Relaxed structures: P-3m1 SrZn2As2(10-11) on I-42d CuInS2(101)

3 cells of SrZn2As2(10-11) on 3 of CuInS2(101), with [1-10-1] along [1-3-1]; the film is strained by +1.7% and −1.7% in the plane and +0.1% along its normal. The learned potential PET-MAD placed the film on the substrate, for up to three pairs of terminations. DFT then relaxed up to 6 Å on each side of the interface, with the rest of the substrate held and the rest of the film rigid, and the same atoms of each slab alone.

The interface (42 As, 30 Cu, 30 In, 60 S, 21 Sr and 42 Zn atoms), relaxed in r2SCAN+rVV10:
225
Lattice="8.2456 6.1944 0 -8.2456 6.1944 0 0 0 60.48" pbc="T T F"
S -4.144 5.666 7.19
S 1.353 5.666 7.19
S 6.85 5.666 7.19
S -1.138 3.288 8.391
S 4.359 3.288 8.391
S 1.611 9.483 8.391
In -5.107 7.411 8.475
In 0.39 7.411 8.475
In 5.887 7.411 8.475
In -2.731 5.019 9.055
In 2.766 5.019 9.055
In 0.017 11.214 9.055
S -6.98 7.021 9.972
S -1.483 7.021 9.972
S 4.014 7.021 9.972
Cu -0.102 2.672 10.33
Cu -2.851 8.867 10.33
Cu 2.646 8.867 10.33
S -4.26 4.461 10.974
S 1.237 4.461 10.974
S -1.512 10.655 10.974
Cu -5.479 6.309 11.576
Cu 0.018 6.309 11.576
Cu 5.515 6.309 11.576
S -1.388 1.922 12.086
S -4.137 8.117 12.086
S 1.36 8.117 12.086
In -2.748 3.852 12.834
In 2.748 3.852 12.834
In 0 10.046 12.834
S -6.712 5.705 13.45
S -1.215 5.705 13.45
S 4.282 5.705 13.45
In 0 1.364 14.066
In -2.748 7.559 14.066
In 2.748 7.559 14.066
S -4.123 3.289 14.824
S 1.374 3.289 14.824
S -1.374 9.483 14.824
Cu -5.497 5.071 15.297
Cu 0 5.071 15.297
Cu 5.497 5.071 15.297
S -4.282 6.925 15.913
S 1.215 6.925 15.913
S 6.712 6.925 15.913
Cu -2.748 2.584 16.529
Cu 2.748 2.584 16.529
Cu 0 8.778 16.529
S -1.374 4.367 17.002
S 4.123 4.367 17.002
S 1.374 10.561 17.002
In 0 0.097 17.76
In -2.748 6.291 17.76
In 2.749 6.291 17.76
S 1.534 1.95 18.376
S -1.215 8.144 18.376
S 4.282 8.144 18.376
In 0 3.803 18.992
In -2.748 9.998 18.992
In 2.748 9.998 18.992
S -4.123 5.728 19.751
S 1.374 5.728 19.751
S 6.871 5.728 19.751
Cu -5.497 7.51 20.224
Cu 0 7.51 20.224
Cu 5.497 7.51 20.224
S -1.534 3.17 20.839
S 3.963 3.17 20.839
S 1.215 9.364 20.839
Cu -2.748 5.023 21.455
Cu 2.748 5.023 21.455
Cu 0 11.217 21.455
S -6.871 6.806 21.928
S -1.374 6.806 21.928
S 4.123 6.806 21.928
In 0 2.536 22.687
In -2.748 8.73 22.687
In 2.748 8.73 22.687
S -3.963 4.389 23.303
S 1.534 4.389 23.303
S -1.215 10.584 23.303
In -5.497 6.243 23.918
In 0 6.243 23.918
In 5.497 6.243 23.918
S -1.374 1.972 24.677
S -4.123 8.167 24.677
S 1.374 8.167 24.677
Cu -2.748 3.755 25.15
Cu 2.748 3.755 25.15
Cu 0 9.95 25.15
S -7.031 5.609 25.766
S -1.534 5.609 25.766
S 3.963 5.609 25.766
Cu -0.002 1.263 26.367
Cu -2.688 7.508 26.359
Cu 2.734 7.454 26.401
S 1.317 3.099 26.781
S 4.119 9.246 26.819
S -1.313 9.258 26.916
In -5.55 4.908 27.632
In 0.037 5.046 27.597
In 5.472 4.932 27.654
S -4.111 6.876 28.056
S 7.034 6.787 28.198
S 1.535 6.897 28.298
In -2.714 2.506 28.788
In 2.693 2.574 28.767
In -0.047 8.701 29.035
S -1.441 4.54 29.547
Cu -2.564 6.454 29.54
S 4.089 4.416 29.714
Cu -7.879 6.245 29.686
Cu 3.13 6.441 29.787
S 1.52 10.545 29.792
S 1.163 1.959 30.527
S -1.695 8.092 30.734
S 4.307 8.059 30.758
Cu 0.014 3.851 31.069
Cu -3.66 9.029 31.323
Cu 3.161 9.915 31.32
Zn 1.645 2.285 32.845
Zn 1.691 6.459 33.001
Zn 1.508 10.663 33.016
Sr -2.073 2.291 33.164
Sr -1.849 6.487 33.204
As 0.406 4.404 33.323
As 0.291 0.296 33.364
As 0.486 8.521 33.359
Sr -1.865 10.56 33.375
As -4.301 4.439 33.504
As -4.245 8.537 33.576
As 3.992 6.387 33.681
Zn -5.489 6.469 34.435
Zn 2.843 4.364 34.508
Zn 2.834 8.507 34.515
Zn -0.13 0.251 35.8
Zn -0.147 4.379 35.819
Zn -0.047 8.515 35.803
As -1.353 2.317 36.462
As -1.328 6.462 36.459
As -1.324 10.56 36.498
Sr -3.646 4.397 36.657
Sr 4.594 6.45 36.714
Sr -3.643 8.514 36.683
As 2.21 4.384 36.908
As -5.995 6.477 36.888
As 2.28 8.541 36.955
Zn 0.996 2.341 37.641
Zn 0.996 6.471 37.641
Zn 0.996 10.6 37.641
Zn -1.765 2.299 38.974
Zn -1.765 6.429 38.974
Zn -1.765 10.558 38.974
As -2.994 4.37 39.735
As 5.251 6.435 39.735
As -2.994 8.499 39.735
Sr 2.908 4.384 39.934
Sr -5.338 6.449 39.934
Sr 2.908 8.513 39.934
As 0.561 2.336 40.134
As 0.561 6.466 40.134
As 0.561 10.595 40.134
Zn -0.665 4.406 40.895
Zn 7.581 6.471 40.895
Zn -0.665 8.535 40.895
Zn -3.425 4.364 42.228
Zn 4.82 6.429 42.228
Zn -3.425 8.494 42.228
As 3.591 4.37 42.989
As -4.655 6.435 42.989
As 3.591 8.499 42.989
Sr 1.247 2.319 43.188
Sr 1.247 6.449 43.188
Sr 1.247 10.578 43.188
As -1.1 4.401 43.387
As 7.146 6.466 43.387
As -1.1 8.53 43.387
Zn -2.326 2.341 44.149
Zn -2.326 6.471 44.149
Zn -2.326 10.6 44.149
Zn 3.16 4.364 45.482
Zn -5.086 6.429 45.482
Zn 3.16 8.494 45.482
As 1.93 2.305 46.243
As 1.93 6.435 46.243
As 1.93 10.564 46.243
Sr -0.414 4.384 46.442
Sr 7.832 6.449 46.442
Sr -0.414 8.513 46.442
As -2.76 2.336 46.641
As 5.485 4.401 46.641
As -2.76 6.466 46.641
Zn -3.986 4.406 47.403
Zn 4.259 6.471 47.403
Zn -3.986 8.535 47.403
Zn 1.499 2.299 48.736
Zn 1.499 6.429 48.736
Zn 1.499 10.558 48.736
As 0.252 0.241 49.45
As 0.252 4.371 49.45
As 0.252 8.5 49.45
Sr -2.093 2.316 49.679
Sr -2.093 6.446 49.679
Sr -2.093 10.576 49.679
As -4.434 4.383 49.906
As 3.812 6.448 49.906
As -4.434 8.513 49.906
Zn 2.56 4.378 50.648
Zn -5.686 6.443 50.648
Zn 2.56 8.507 50.648
Zn -0.369 4.381 51.859
Zn 7.877 6.446 51.859
Zn -0.369 8.511 51.859
As -1.485 2.315 52.803
As -1.485 6.445 52.803
As -1.485 10.574 52.803
Sr -3.801 4.383 52.977
Sr 4.445 6.448 52.977
Sr -3.801 8.513 52.977
As 2.144 4.385 53.159
As -6.102 6.45 53.159
As 2.144 8.514 53.159
Zn 0.879 2.32 53.296
Zn 0.879 6.449 53.296
Zn 0.879 10.579 53.296

The strained slab of P-3m1 SrZn2As2(10-11) alone (42 As, 21 Sr and 42 Zn atoms), relaxed in r2SCAN+rVV10:
105
Lattice="8.2456 6.1944 0 -8.2456 6.1944 0 0 0 33.6" pbc="T T F"
Zn 1.623 2.344 6.725
Zn 1.623 6.474 6.725
Zn 1.623 10.603 6.725
As 0.363 0.279 6.818
As 0.363 4.408 6.819
As 0.362 8.538 6.818
Sr -1.918 2.344 7.028
Sr -1.919 6.474 7.028
Sr -1.919 10.603 7.028
As -4.249 4.41 7.183
As 3.997 6.475 7.183
As -4.249 8.54 7.183
Zn 2.904 4.41 8.116
Zn -5.341 6.475 8.116
Zn 2.905 8.54 8.116
Zn -0.068 0.279 9.323
Zn -0.068 4.409 9.323
Zn -0.068 8.538 9.323
As -1.299 2.341 10.089
As -1.299 6.471 10.088
As -1.299 10.6 10.088
Sr -3.635 4.409 10.31
Sr 4.611 6.474 10.31
Sr -3.635 8.539 10.31
As 2.247 4.419 10.523
As -5.998 6.484 10.523
As 2.247 8.549 10.523
Zn 1.015 2.36 11.254
Zn 1.015 6.49 11.254
Zn 1.015 10.619 11.254
Zn -1.745 2.318 12.587
Zn -1.745 6.448 12.587
Zn -1.745 10.578 12.587
As -2.975 4.389 13.348
As 5.271 6.454 13.348
As -2.975 8.519 13.348
Sr 2.927 4.403 13.547
Sr -5.318 6.468 13.547
Sr 2.927 8.533 13.547
As 0.58 2.355 13.746
As 0.581 6.485 13.746
As 0.58 10.614 13.746
Zn -0.645 4.425 14.508
Zn 7.6 6.49 14.508
Zn -0.645 8.555 14.508
Zn -3.405 4.383 15.841
Zn 4.84 6.448 15.841
Zn -3.405 8.513 15.841
As 3.61 4.389 16.602
As -4.635 6.454 16.602
As 3.61 8.519 16.602
Sr 1.267 2.338 16.801
Sr 1.267 6.468 16.801
Sr 1.267 10.597 16.801
As -1.08 4.42 17
As 7.165 6.485 17
As -1.08 8.55 17
Zn -2.306 2.36 17.761
Zn -2.306 6.49 17.761
Zn -2.306 10.619 17.761
Zn 3.179 4.383 19.094
Zn -5.066 6.448 19.094
Zn 3.179 8.513 19.094
As 1.95 2.324 19.856
As 1.95 6.454 19.856
As 1.95 10.584 19.856
Sr -0.394 4.403 20.055
Sr 7.852 6.468 20.055
Sr -0.394 8.533 20.055
As -2.741 2.355 20.254
As 5.505 4.42 20.254
As -2.741 6.485 20.254
Zn -3.966 4.425 21.015
Zn 4.279 6.49 21.015
Zn -3.966 8.555 21.015
Zn 1.519 2.318 22.348
Zn 1.519 6.448 22.348
Zn 1.519 10.578 22.348
As 0.272 0.26 23.062
As 0.272 4.39 23.062
As 0.272 8.519 23.062
Sr -2.074 2.336 23.291
Sr -2.074 6.465 23.291
Sr -2.074 10.595 23.291
As -4.414 4.402 23.518
As 3.832 6.467 23.518
As -4.414 8.532 23.518
Zn 2.579 4.397 24.26
Zn -5.666 6.462 24.26
Zn 2.579 8.527 24.26
Zn -0.349 0.271 25.471
Zn -0.349 4.401 25.471
Zn -0.349 8.53 25.471
As -1.465 2.334 26.416
As -1.465 6.464 26.416
As -1.465 10.594 26.416
Sr -3.781 4.402 26.589
Sr 4.465 6.467 26.589
Sr -3.781 8.532 26.589
As 2.163 4.404 26.772
As -6.082 6.469 26.772
As 2.163 8.534 26.772
Zn 0.899 2.339 26.909
Zn 0.899 6.468 26.909
Zn 0.899 10.598 26.909

The interface (42 As, 30 Cu, 30 In, 60 S, 21 Sr and 42 Zn atoms), relaxed in r2SCAN+rVV10:
225
Lattice="8.2456 6.1944 0 -8.2456 6.1944 0 0 0 60.48" pbc="T T F"
S 1.465 2.058 7.189
S -1.284 8.253 7.189
S 4.213 8.253 7.189
Cu -0.006 0.662 7.825
Cu -2.754 6.857 7.825
Cu 2.743 6.857 7.825
Cu 0.31 3.42 8.477
Cu -2.439 9.614 8.477
Cu 3.059 9.614 8.477
S -4.255 5.568 8.656
S 1.242 5.568 8.656
S 6.739 5.568 8.656
In -5.601 7.635 9.237
In -0.104 7.635 9.237
In 5.393 7.635 9.237
S -1.273 3.237 10.02
S 4.224 3.237 10.02
S 1.476 9.432 10.02
In -2.747 5.154 10.605
In 2.75 5.154 10.605
In 0.001 11.348 10.605
S -6.851 7.053 11.344
S -1.354 7.053 11.344
S 4.143 7.053 11.344
Cu 0.013 2.629 11.827
Cu -2.736 8.823 11.827
Cu 2.762 8.823 11.827
S -4.282 4.486 12.438
S 1.215 4.486 12.438
S -1.534 10.68 12.438
Cu -5.497 6.339 13.054
Cu 0 6.339 13.054
Cu 5.497 6.339 13.054
S -1.374 1.927 13.527
S -4.123 8.122 13.527
S 1.374 8.122 13.527
In -2.748 3.852 14.286
In 2.748 3.852 14.286
In 0 10.046 14.286
S -6.712 5.705 14.902
S -1.215 5.705 14.902
S 4.282 5.705 14.902
In 0 1.364 15.517
In -2.748 7.559 15.517
In 2.748 7.559 15.517
S -4.123 3.289 16.276
S 1.374 3.289 16.276
S -1.374 9.483 16.276
Cu -5.497 5.071 16.749
Cu 0 5.071 16.749
Cu 5.497 5.071 16.749
S -4.282 6.925 17.365
S 1.215 6.925 17.365
S 6.712 6.925 17.365
Cu -2.748 2.584 17.98
Cu 2.748 2.584 17.98
Cu 0 8.778 17.98
S -1.374 4.367 18.453
S 4.123 4.367 18.453
S 1.374 10.561 18.453
In 0 0.097 19.212
In -2.748 6.291 19.212
In 2.749 6.291 19.212
S 1.534 1.95 19.828
S -1.215 8.144 19.828
S 4.282 8.144 19.828
In 0 3.803 20.444
In -2.748 9.998 20.444
In 2.748 9.998 20.444
S -4.123 5.728 21.202
S 1.374 5.728 21.202
S 6.871 5.728 21.202
Cu -5.497 7.51 21.675
Cu 0 7.51 21.675
Cu 5.497 7.51 21.675
S -1.534 3.17 22.291
S 3.963 3.17 22.291
S 1.215 9.364 22.291
Cu -2.748 5.023 22.907
Cu 2.748 5.023 22.907
Cu 0 11.217 22.907
S -6.871 6.806 23.38
S -1.374 6.806 23.38
S 4.123 6.806 23.38
In 0 2.536 24.138
In -2.748 8.73 24.138
In 2.748 8.73 24.138
S -3.963 4.389 24.754
S 1.534 4.389 24.754
S -1.215 10.584 24.754
In -5.497 6.243 25.37
In 0 6.243 25.37
In 5.497 6.243 25.37
S -1.345 1.967 26.148
S -4.122 8.164 26.145
S 1.325 8.169 26.107
Cu -2.743 3.752 26.614
Cu 0.033 10.024 26.629
Cu 2.682 3.708 26.702
S 3.91 5.633 27.157
S -7.006 5.698 27.201
S -1.48 5.575 27.259
Cu 0.077 1.366 27.932
Cu 2.53 7.318 27.91
Cu -2.76 7.417 27.852
S 3.751 9.309 28.023
S -1.329 9.175 28.267
S 1.486 3.049 28.575
In 5.554 4.939 28.883
In -5.342 5.226 29.046
In -2.487 2.562 29.181
In 0.071 4.999 29.184
S 7.007 6.799 29.671
S -3.83 6.985 29.85
S 1.493 6.869 29.901
In -0.023 8.808 30.389
S 1.102 10.985 30.581
In 2.936 2.627 30.747
S -1.759 4.273 30.715
S 4.203 4.714 30.85
Sr -2.494 6.511 32.742
Zn 1.374 6.682 32.709
Zn 1.272 10.757 32.889
Zn 1.04 2.518 33.085
As -0.146 8.641 33.083
Sr -2.263 2.58 33.275
Sr 5.856 4.627 33.276
As -0.06 0.425 33.384
As 0.082 4.688 33.368
As -4.783 8.655 33.535
As 3.615 6.733 33.63
As -4.654 4.579 33.664
Zn 2.4 4.692 34.491
Zn -5.904 6.581 34.501
Zn 2.576 8.737 34.524
Zn -0.502 0.515 35.804
Zn -0.45 4.638 35.804
Zn -0.569 8.723 35.847
As -1.732 6.663 36.445
As -1.715 2.575 36.489
As -1.738 10.809 36.458
Sr -4.029 4.636 36.695
Sr 4.209 6.683 36.695
Sr -4.033 8.718 36.686
As 1.897 4.614 36.946
As -6.39 6.688 36.945
As 1.766 8.76 36.857
Zn 0.599 2.566 37.643
Zn 0.599 6.696 37.643
Zn 0.599 10.825 37.643
Zn -2.161 2.524 38.976
Zn 6.084 4.589 38.976
Zn -2.161 6.654 38.976
As -3.391 4.595 39.737
As 4.855 6.66 39.737
As -3.391 8.724 39.737
Sr 2.511 4.609 39.936
Sr -5.735 6.673 39.936
Sr 2.511 8.738 39.936
As 0.164 2.561 40.136
As 0.164 6.691 40.136
As 0.164 10.82 40.136
Zn -1.062 4.631 40.897
Zn 7.184 6.696 40.897
Zn -1.062 8.76 40.897
Zn -3.822 4.589 42.23
Zn 4.424 6.654 42.23
Zn -3.822 8.719 42.23
As 3.194 4.595 42.991
As -5.052 6.66 42.991
As 3.194 8.724 42.991
Sr 0.85 2.544 43.19
Sr 0.85 6.673 43.19
Sr 0.85 10.803 43.19
As -1.497 4.626 43.389
As 6.749 6.691 43.389
As -1.497 8.755 43.389
Zn -2.722 2.566 44.151
Zn 5.523 4.631 44.151
Zn -2.722 6.696 44.151
Zn 2.763 4.589 45.484
Zn -5.483 6.654 45.484
Zn 2.763 8.719 45.484
As 1.533 2.53 46.245
As 1.533 6.66 46.245
As 1.533 10.789 46.245
Sr -0.81 4.609 46.444
Sr 7.435 6.673 46.444
Sr -0.81 8.738 46.444
As -3.157 2.561 46.643
As 5.088 4.626 46.643
As -3.157 6.691 46.643
Zn -4.383 4.631 47.405
Zn 3.863 6.696 47.405
Zn -4.383 8.76 47.405
Zn 1.102 2.524 48.738
Zn 1.102 6.654 48.738
Zn 1.102 10.783 48.738
As -0.144 0.466 49.452
As -0.144 4.596 49.452
As -0.144 8.725 49.452
Sr -2.49 2.541 49.681
Sr 5.755 4.606 49.681
Sr -2.49 6.671 49.681
As -4.83 4.608 49.908
As 3.415 6.673 49.908
As -4.83 8.738 49.908
Zn 2.163 4.603 50.65
Zn -6.083 6.668 50.65
Zn 2.163 8.732 50.65
Zn -0.765 4.606 51.861
Zn 7.48 6.671 51.861
Zn -0.766 8.736 51.861
As -1.881 2.54 52.805
As -1.881 6.67 52.805
As -1.881 10.799 52.805
Sr -4.197 4.608 52.979
Sr 4.048 6.673 52.979
Sr -4.197 8.738 52.979
As 1.747 4.61 53.161
As -6.499 6.675 53.161
As 1.747 8.739 53.161
Zn 0.483 2.545 53.299
Zn 0.483 6.674 53.299
Zn 0.482 10.804 53.299
